Relaxed surfaces of YBiTe3 (R-3m)

Miller indices refer to the conventional cell with roughly a = 4.4 Å, c = 62.2 Å. A slab's termination, or an adsorbate's site, needn't be the most stable one. Unless it was free, the lattice is the bulk crystal's, which may come from another functional.

A (0001) slab (2 Bi, 6 Te and 2 Y atoms), relaxed in r2SCAN+rVV10 with the first 4 atoms held:
10
Lattice="4.3711 0 0 -2.1855 3.7855 0 0 0 33.2006" pbc="T T F"
Y 0 0 13.209
Te 0 2.524 14.782
Te 2.186 1.262 18.012
Bi 0 0 19.728
Te 0 0 7.645
Y 0 2.524 9.21
Te 2.186 1.262 11.214
Te 0 2.524 21.779
Bi 2.186 1.262 23.831
Te 0 0 25.549

A (1 0 -1 10) slab (8 Bi, 24 Te and 8 Y atoms), relaxed in r2SCAN+rVV10 with the first 20 atoms held:
40
Lattice="4.3711 0 0 0 24.6111 0 0 0 25.7269" pbc="T T F"
Te 2.186 7.95 10.9
Te 0 20.081 11.004
Te 0 0 11.238
Y 0 9.947 11.177
Te 2.186 12.306 11.238
Bi 2.186 22.201 11.208
Bi 2.186 2.41 11.269
Y 0 14.664 11.3
Te 0 4.53 11.473
Te 2.186 16.661 11.577
Te 0 9.891 14.15
Te 2.186 22.022 14.254
Y 2.186 11.888 14.427
Te 2.186 1.941 14.488
Bi 0 4.351 14.519
Te 0 14.246 14.488
Y 2.186 16.605 14.55
Bi 0 24.142 14.458
Te 2.186 6.471 14.723
Te 0 18.602 14.827
Te 0 6.221 7.148
Te 2.186 18.081 7.723
Y 2.186 7.926 7.909
Te 0 10.406 7.959
Bi 0 20.019 8.034
Te 2.186 22.649 8.004
Bi 0 0.248 8.305
Te 2.186 2.521 8.347
Y 2.186 12.566 8.273
Te 0 14.614 8.285
Bi 2.186 1.692 17.422
Te 2.186 11.938 17.442
Te 0 24.031 17.38
Y 0 13.986 17.454
Te 0 3.903 17.723
Bi 2.186 6.533 17.692
Te 2.186 16.146 17.768
Y 0 18.626 17.818
Te 0 8.471 18.004
Te 2.186 20.331 18.579

A (10-17) slab (8 Bi, 24 Te and 8 Y atoms), relaxed in r2SCAN+rVV10 with the first 16 atoms held:
40
Lattice="4.3711 0 0 -2.1855 22.9021 0 0 0 29.3518" pbc="T T F"
Te 2.186 12.181 12.096
Y 0 14.507 12.491
Te 2.186 16.445 13.049
Te 0 19.911 12.967
Bi 2.186 21.981 13.47
Te 2.186 1.46 13.842
Bi 0 3.841 14.214
Te 0 9.377 14.635
Te 2.186 5.911 14.717
Y 2.186 11.315 15.193
Te 0 13.641 15.588
Y 2.186 15.967 15.984
Te 0 17.905 16.541
Te 2.186 21.371 16.46
Bi 2.186 0.539 16.962
Te 0 2.92 17.335
Te 0 6.682 7.257
Y 2.186 8.264 8.234
Te 0 10.727 8.574
Y 2.186 12.837 9.203
Te 0 14.861 9.489
Te 2.186 18.375 9.451
Bi 0 20.252 10.015
Te 2.186 22.859 10.366
Bi 2.186 2.095 10.96
Te 2.186 7.854 11.205
Te 0 4.336 11.322
Y 0 9.78 11.642
Bi 2.186 5.372 17.822
Te 0 7.458 18.174
Te 2.186 10.937 18.175
Y 0 12.951 18.498
Te 2.186 15.054 19.108
Y 0 17.506 19.497
Te 2.186 0.063 19.865
Bi 0 2.287 20.202
Te 2.186 19.124 20.434
Te 2.186 4.485 20.84
Bi 0 7.123 21.137
Te 2.186 8.989 21.739

A (10-14) slab (6 Bi, 18 Te and 6 Y atoms), relaxed in r2SCAN+rVV10:
30
Lattice="4.3711 0 0 0 21.7247 0 0 0 25.9159" pbc="T T F"
Te 0 17.488 7.472
Te 0 6.805 7.587
Bi 2.186 19.245 8.337
Y 2.186 8.271 8.735
Te 0 0.079 9.227
Te 0 10.663 9.352
Y 2.186 12.727 10.146
Bi 2.186 2.171 10.233
Te 0 14.696 10.628
Te 0 4.163 11.035
Te 2.186 18.332 11.157
Te 2.186 7.543 11.653
Bi 0 20.301 11.941
Y 0 9.408 12.303
Te 2.186 0.879 12.958
Te 2.186 11.742 12.958
Y 0 14.075 13.613
Bi 0 3.182 13.975
Te 2.186 15.94 14.263
Te 2.186 5.151 14.759
Te 0 19.32 14.881
Te 0 8.788 15.288
Bi 2.186 21.312 15.682
Y 2.186 10.757 15.769
Te 0 12.82 16.563
Te 0 1.68 16.689
Y 2.186 15.213 17.18
Bi 2.186 4.239 17.579
Te 0 16.678 18.329
Te 0 5.996 18.443
